Relaxed structures from a DFT study of CH2F2 adsorbed on bare W(110)

They can include metastable forms and reference structures, such as a clean host or a free molecule. Learned potentials proposed many of the starting structures, and made any amorphous part.

A slab (CF2H2W64), relaxed in r2SCAN+rVV10 with the first 32 atoms held:
69
Lattice="10.9511 0 0 -3.6504 10.3248 0 0 0 24" pbc="T T F"
W 0.913 1.291 5
W 3.65 1.291 5
W 6.388 1.291 5
W 9.126 1.291 5
W 0 3.872 5
W 2.738 3.872 5
W 5.476 3.872 5
W 8.213 3.872 5
W -0.913 6.453 5
W 1.825 6.453 5
W 4.563 6.453 5
W 7.301 6.453 5
W -1.825 9.034 5
W 0.913 9.034 5
W 3.65 9.034 5
W 6.388 9.034 5
W 0 0 7.235
W 2.738 0 7.235
W 5.476 0 7.235
W 8.213 0 7.235
W -0.913 2.581 7.235
W 1.825 2.581 7.235
W 4.563 2.581 7.235
W 7.301 2.581 7.235
W -1.825 5.162 7.235
W 0.913 5.162 7.235
W 3.65 5.162 7.235
W 6.388 5.162 7.235
W -2.738 7.744 7.235
W 0 7.744 7.235
W 2.738 7.744 7.235
W 5.476 7.744 7.235
W 0.916 1.287 9.479
W 3.648 1.287 9.48
W 6.388 1.289 9.48
W 9.126 1.291 9.477
W -0.001 3.872 9.476
W 2.737 3.873 9.475
W 5.475 3.872 9.478
W 8.213 3.871 9.481
W -0.912 6.453 9.478
W 1.826 6.453 9.475
W 4.563 6.453 9.478
W 7.302 6.454 9.48
W -1.825 9.036 9.48
W 0.91 9.038 9.481
W 3.65 9.034 9.476
W 6.387 9.034 9.476
W 5.488 0.004 11.642
W 8.218 0 11.639
W -0.91 2.581 11.643
W 1.828 2.593 11.63
W 4.568 2.595 11.628
W 7.305 2.585 11.644
W 0.912 5.16 11.642
W 3.649 5.164 11.643
W 6.387 5.162 11.647
W 9.124 5.158 11.645
W -0.002 7.728 11.626
W 2.736 7.74 11.638
W 5.473 7.742 11.642
W 8.207 7.735 11.636
W 7.292 10.322 11.632
W 2.734 0.003 11.681
F -0.837 10.263 14.22
H 3.782 1.652 14.622
F 4.975 0.041 14.676
C 3.779 0.612 14.955
H 3.543 0.459 16.008

A slab (CF2H2W64), relaxed in r2SCAN+rVV10 with the first 32 atoms held:
69
Lattice="10.9511 0 0 -3.6504 10.3248 0 0 0 24" pbc="T T F"
W 0.913 1.291 5
W 3.65 1.291 5
W 6.388 1.291 5
W 9.126 1.291 5
W 0 3.872 5
W 2.738 3.872 5
W 5.476 3.872 5
W 8.213 3.872 5
W -0.913 6.453 5
W 1.825 6.453 5
W 4.563 6.453 5
W 7.301 6.453 5
W -1.825 9.034 5
W 0.913 9.034 5
W 3.65 9.034 5
W 6.388 9.034 5
W 0 0 7.235
W 2.738 0 7.235
W 5.476 0 7.235
W 8.213 0 7.235
W -0.913 2.581 7.235
W 1.825 2.581 7.235
W 4.563 2.581 7.235
W 7.301 2.581 7.235
W -1.825 5.162 7.235
W 0.913 5.162 7.235
W 3.65 5.162 7.235
W 6.388 5.162 7.235
W -2.738 7.744 7.235
W 0 7.744 7.235
W 2.738 7.744 7.235
W 5.476 7.744 7.235
W 0.912 1.292 9.477
W 3.655 1.288 9.479
W 6.386 1.289 9.48
W 9.126 1.29 9.478
W 0.001 3.873 9.481
W 2.738 3.871 9.477
W 5.475 3.872 9.476
W 8.212 3.87 9.48
W -0.913 6.453 9.478
W 1.827 6.454 9.48
W 4.563 6.454 9.476
W 7.301 6.452 9.478
W -1.827 9.035 9.475
W 0.915 9.037 9.48
W 3.646 9.035 9.481
W 6.389 9.033 9.475
W 0.003 0.001 11.642
W 8.227 0.007 11.626
W -0.909 2.584 11.645
W 1.826 2.579 11.643
W 4.563 2.59 11.633
W 7.306 2.59 11.637
W -1.825 5.164 11.647
W 0.91 5.158 11.644
W 3.652 5.157 11.639
W 6.389 5.166 11.642
W -0.012 7.734 11.627
W 2.738 7.731 11.643
W 5.478 7.747 11.637
W 8.211 7.744 11.643
W -0.922 10.318 11.631
W 5.471 0.004 11.678
F 1.912 10.243 14.235
F 2.556 8.162 14.619
H 0.635 8.738 14.609
C 1.615 9.086 14.939
H 1.693 9.326 15.998

A slab (CF2H2W64), relaxed in r2SCAN+rVV10 with the first 32 atoms held:
69
Lattice="10.9511 0 0 -3.6504 10.3248 0 0 0 24" pbc="T T F"
W 0.913 1.291 5
W 3.65 1.291 5
W 6.388 1.291 5
W 9.126 1.291 5
W 0 3.872 5
W 2.738 3.872 5
W 5.476 3.872 5
W 8.213 3.872 5
W -0.913 6.453 5
W 1.825 6.453 5
W 4.563 6.453 5
W 7.301 6.453 5
W -1.825 9.034 5
W 0.913 9.034 5
W 3.65 9.034 5
W 6.388 9.034 5
W 0 0 7.235
W 2.738 0 7.235
W 5.476 0 7.235
W 8.213 0 7.235
W -0.913 2.581 7.235
W 1.825 2.581 7.235
W 4.563 2.581 7.235
W 7.301 2.581 7.235
W -1.825 5.162 7.235
W 0.913 5.162 7.235
W 3.65 5.162 7.235
W 6.388 5.162 7.235
W -2.738 7.744 7.235
W 0 7.744 7.235
W 2.738 7.744 7.235
W 5.476 7.744 7.235
W 0.912 1.289 9.479
W 3.65 1.29 9.479
W 6.388 1.29 9.476
W 9.125 1.291 9.477
W -0.001 3.872 9.48
W 2.738 3.872 9.479
W 5.476 3.87 9.475
W 8.215 3.872 9.475
W -0.913 6.452 9.476
W 1.824 6.453 9.477
W 4.565 6.455 9.481
W 7.295 6.458 9.48
W -1.824 9.034 9.476
W 0.913 9.035 9.475
W 3.657 9.03 9.481
W 6.387 9.032 9.482
W 0.007 0.009 11.634
W 2.741 0.002 11.641
W 8.214 0.013 11.629
W -0.911 2.586 11.642
W 1.827 2.583 11.647
W 4.564 2.58 11.643
W 7.302 2.582 11.642
W 6.386 5.148 11.624
W 0.91 5.162 11.644
W 3.644 5.154 11.636
W 9.123 5.163 11.644
W -2.725 7.748 11.628
W 0 7.744 11.641
W 2.725 7.736 11.627
W 1.827 10.323 11.642
W 5.474 7.741 11.704
F 5.529 7.839 14.118
H 5.993 5.982 14.753
H 4.218 6.458 14.784
C 5.252 6.754 14.972
F 5.4 7.214 16.221

A slab (CF2H2W64), relaxed in rev-vdW-DF2 with the first 32 atoms held:
69
Lattice="10.9873 0 0 -3.6624 10.3589 0 0 0 24.0792" pbc="T T F"
W 0.916 1.295 5.016
W 3.662 1.295 5.016
W 6.409 1.295 5.016
W 9.156 1.295 5.016
W 0 3.885 5.016
W 2.747 3.885 5.016
W 5.494 3.885 5.016
W 8.24 3.885 5.016
W -0.916 6.474 5.016
W 1.831 6.474 5.016
W 4.578 6.474 5.016
W 7.325 6.474 5.016
W -1.831 9.064 5.016
W 0.916 9.064 5.016
W 3.662 9.064 5.016
W 6.409 9.064 5.016
W 0 0 7.259
W 2.747 0 7.259
W 5.494 0 7.259
W 8.24 0 7.259
W -0.916 2.59 7.259
W 1.831 2.59 7.259
W 4.578 2.59 7.259
W 7.325 2.59 7.259
W -1.831 5.179 7.259
W 0.916 5.179 7.259
W 3.662 5.179 7.259
W 6.409 5.179 7.259
W -2.747 7.77 7.259
W 0 7.77 7.259
W 2.747 7.77 7.259
W 5.494 7.77 7.259
W 0.918 1.292 9.505
W 3.66 1.292 9.508
W 6.41 1.294 9.506
W 9.156 1.295 9.504
W -0.001 3.885 9.503
W 2.747 3.886 9.503
W 5.493 3.884 9.505
W 8.24 3.884 9.506
W -0.915 6.474 9.505
W 1.832 6.474 9.503
W 4.579 6.474 9.505
W 7.326 6.476 9.506
W -1.83 9.066 9.508
W 0.913 9.066 9.507
W 3.662 9.063 9.503
W 6.409 9.064 9.504
W 2.746 0.001 11.703
W 5.503 0.004 11.668
W 8.242 0 11.672
W -0.914 2.59 11.674
W 1.833 2.6 11.663
W 4.582 2.599 11.667
W 7.327 2.591 11.676
W 0.915 5.178 11.673
W 3.662 5.18 11.675
W 6.408 5.178 11.677
W 9.155 5.177 11.675
W -0.001 7.758 11.663
W 2.745 7.768 11.672
W 5.491 7.767 11.673
W 8.235 7.763 11.67
W 7.317 10.356 11.665
F -0.946 10.3 14.385
H 3.617 1.722 14.72
F 4.795 0.145 15.163
C 3.562 0.722 15.177
H 3.157 0.701 16.198

A slab (CF2H2W64), relaxed in vdW-DF2 with the first 32 atoms held:
69
Lattice="11.2424 0 0 -3.7475 10.5994 0 0 0 24.6384" pbc="T T F"
W 0.937 1.325 5.133
W 3.747 1.325 5.133
W 6.558 1.325 5.133
W 9.369 1.325 5.133
W 0 3.975 5.133
W 2.811 3.975 5.133
W 5.622 3.975 5.133
W 8.431 3.975 5.133
W -0.937 6.625 5.133
W 1.873 6.625 5.133
W 4.684 6.625 5.133
W 7.495 6.625 5.133
W -1.874 9.274 5.133
W 0.937 9.274 5.133
W 3.747 9.274 5.133
W 6.558 9.274 5.133
W 0 0 7.427
W 2.811 0 7.427
W 5.622 0 7.427
W 8.431 0 7.427
W -0.937 2.65 7.427
W 1.873 2.65 7.427
W 4.684 2.65 7.427
W 7.495 2.65 7.427
W -1.874 5.299 7.427
W 0.937 5.299 7.427
W 3.747 5.299 7.427
W 6.558 5.299 7.427
W -2.811 7.95 7.427
W 0 7.95 7.427
W 2.811 7.95 7.427
W 5.622 7.95 7.427
W 0.937 1.324 9.729
W 3.746 1.323 9.73
W 6.558 1.324 9.731
W 9.368 1.325 9.729
W -0.001 3.975 9.729
W 2.81 3.975 9.729
W 5.621 3.974 9.729
W 8.431 3.974 9.731
W -0.936 6.625 9.73
W 1.875 6.625 9.729
W 4.685 6.625 9.729
W 7.496 6.626 9.73
W -1.873 9.276 9.731
W 0.937 9.275 9.73
W 3.748 9.274 9.729
W 6.558 9.274 9.729
W 5.627 0.003 11.949
W 8.434 0 11.948
W 11.239 -0.001 11.946
W 1.876 2.655 11.946
W 4.687 2.656 11.944
W 0.937 5.298 11.95
W -0.001 7.943 11.943
W 2.81 7.948 11.947
W 5.62 7.948 11.949
W 8.429 7.946 11.948
W 2.809 0.001 11.956
W -0.935 2.65 11.95
W 7.496 2.651 11.951
W 3.747 5.299 11.951
W 6.557 5.298 11.952
W 9.368 5.298 11.951
F -0.804 10.575 15.156
H 3.987 1.704 15.309
F 5.176 0.075 15.474
C 3.972 0.712 15.758
H 3.813 0.693 16.834
